Relaxed structures: Fd-3m C(110) on P21/m HfSe3(10-1)

4 cells of C(110) on 1 of HfSe3(10-1), with [001] along [010]; the film is strained by +4.6% and +2.2% in the plane and −0.5% along its normal. The learned potential PET-MAD placed the film on the substrate, for up to three pairs of terminations. DFT then relaxed up to 6 Å on each side of the interface, with the rest of the substrate held and the rest of the film rigid, and the same atoms of each slab alone.

The interface (88 C, 8 H, 10 Hf and 30 Se atoms), relaxed in r2SCAN+rVV10:
136
Lattice="3.723 0 0 0 10.2875 0 0 0 51.2" pbc="T T F"
Se 0.931 6.624 6.651
Se 0.925 3.109 6.856
Se 2.794 9.56 6.972
Hf 2.789 5.003 7.624
Hf 0.928 8.6 8.711
Se 2.791 0.262 9.107
Se 0.931 3.699 9.148
Se 2.793 6.836 9.614
Se 0.931 8.842 11.627
Se 2.792 1.552 11.962
Se 0.931 5.1 11.972
Hf 2.792 7.043 12.42
Hf 0.931 0.533 13.69
Se 2.792 2.476 14.139
Se 0.931 6.023 14.148
Se 2.792 9.021 14.483
Se 0.931 0.721 16.548
Se 2.792 3.719 16.883
Se 0.931 7.266 16.892
Hf 2.792 9.209 17.341
Hf 0.931 2.699 18.611
Se 2.792 4.642 19.06
Se 0.931 8.19 19.069
Se 2.792 0.9 19.404
Se 0.931 2.888 21.469
Se 2.792 5.886 21.804
Se 0.931 9.433 21.813
Hf 2.792 1.089 22.262
Hf 0.931 4.866 23.532
Se 0.931 0.069 23.99
Se 2.792 6.809 23.98
Se 2.792 3.066 24.325
Se 0.825 4.892 26.318
Se 0.757 1.185 26.682
Se 1.675 7.089 27.146
Hf 2.51 2.958 27.248
Se 0.453 2.283 29.233
Hf 3.661 7.008 29.234
Se 1.9 4.903 29.3
Se 1.814 9.118 29.332
C 3.404 2.991 31.156
C 2.6 4.35 31.154
C 2.549 9.409 31.215
C 3.302 0.452 31.284
C 2.622 1.688 31.316
C 3.43 5.654 31.272
C 3.4 8.123 31.284
C 2.665 6.882 31.407
C 0.677 0.435 32.349
C 1.542 1.726 32.346
C 0.678 3.029 32.347
C 1.603 4.311 32.359
C 0.704 5.594 32.404
C 1.56 6.876 32.409
C 0.685 8.156 32.414
C 1.567 9.433 32.386
C 3.448 0.445 33.645
C 2.526 1.73 33.643
C 3.46 3.016 33.633
C 2.538 4.296 33.638
C 2.528 9.445 33.649
C 3.467 5.58 33.66
C 2.546 6.872 33.666
C 3.461 8.159 33.666
C 0.668 0.443 34.9
C 1.601 1.729 34.9
C 0.668 3.015 34.9
C 1.601 4.301 34.9
C 0.668 5.587 34.9
C 1.601 6.872 34.9
C 0.668 8.158 34.9
C 1.601 9.444 34.9
C 3.463 0.443 36.152
C 2.53 1.729 36.152
C 3.463 3.015 36.152
C 2.53 4.301 36.152
C 3.463 5.587 36.152
C 2.53 6.872 36.152
C 3.463 8.159 36.152
C 2.53 9.444 36.152
C 0.668 0.443 37.404
C 1.601 1.729 37.404
C 0.668 3.015 37.404
C 1.601 4.301 37.404
C 0.668 5.587 37.404
C 1.601 6.872 37.404
C 0.668 8.158 37.404
C 1.601 9.444 37.404
C 3.463 0.443 38.657
C 2.53 1.729 38.657
C 3.463 3.015 38.657
C 2.53 4.301 38.657
C 3.463 5.587 38.657
C 2.53 6.872 38.657
C 3.463 8.159 38.657
C 2.53 9.444 38.657
C 0.668 0.443 39.909
C 1.601 1.729 39.909
C 0.668 3.015 39.909
C 1.601 4.301 39.909
C 0.668 5.587 39.909
C 1.601 6.872 39.909
C 0.668 8.158 39.909
C 1.601 9.444 39.909
C 3.463 0.441 41.158
C 2.53 1.727 41.157
C 3.463 3.013 41.158
C 2.53 4.299 41.157
C 3.463 5.585 41.158
C 2.53 6.871 41.157
C 3.463 8.157 41.158
C 2.53 9.443 41.157
C 0.675 0.441 42.41
C 1.596 1.727 42.41
C 0.675 3.012 42.41
C 1.596 4.299 42.41
C 0.675 5.584 42.41
C 1.596 6.871 42.41
C 0.675 8.156 42.41
C 1.596 9.443 42.41
C 3.434 0.441 43.618
C 2.562 1.726 43.618
C 3.434 3.013 43.618
C 2.562 4.298 43.618
C 3.434 5.584 43.618
C 2.562 6.87 43.618
C 3.434 8.156 43.618
C 2.562 9.442 43.618
H 0.29 0.439 44.547
H 1.984 1.724 44.548
H 0.29 3.011 44.547
H 1.984 4.296 44.548
H 0.29 5.583 44.547
H 1.984 6.868 44.548
H 0.29 8.155 44.547
H 1.984 9.44 44.548

The slab of P21/m HfSe3(10-1) alone (10 Hf and 30 Se atoms), relaxed in r2SCAN+rVV10:
40
Lattice="3.723 0 0 0 10.2875 0 0 0 35.84" pbc="T T F"
Se 0.931 6.624 6.591
Se 0.925 3.109 6.796
Se 2.794 9.56 6.912
Hf 2.789 5.003 7.564
Hf 0.928 8.6 8.65
Se 2.791 0.262 9.047
Se 0.931 3.699 9.088
Se 2.793 6.836 9.554
Se 0.931 8.842 11.567
Se 2.792 1.552 11.902
Se 0.931 5.1 11.912
Hf 2.792 7.043 12.36
Hf 0.931 0.533 13.63
Se 2.792 2.476 14.079
Se 0.931 6.023 14.088
Se 2.792 9.021 14.423
Se 0.931 0.721 16.488
Se 2.792 3.719 16.823
Se 0.931 7.266 16.832
Hf 2.792 9.209 17.281
Hf 0.931 2.699 18.551
Se 2.792 4.642 19
Se 0.931 8.19 19.009
Se 2.792 0.9 19.344
Se 0.931 2.888 21.409
Se 2.792 5.886 21.743
Se 0.931 9.433 21.753
Hf 2.792 1.089 22.201
Hf 0.931 4.866 23.472
Se 0.931 0.069 23.93
Se 2.792 6.809 23.92
Se 2.792 3.066 24.265
Se 0.929 5.067 26.274
Se 0.931 1.351 26.794
Se 2.79 8.21 26.762
Hf 2.791 3.309 27.179
Hf 0.928 6.89 28.27
Se 0.927 2.364 28.923
Se 2.788 8.78 29.057
Se 2.79 5.266 29.251
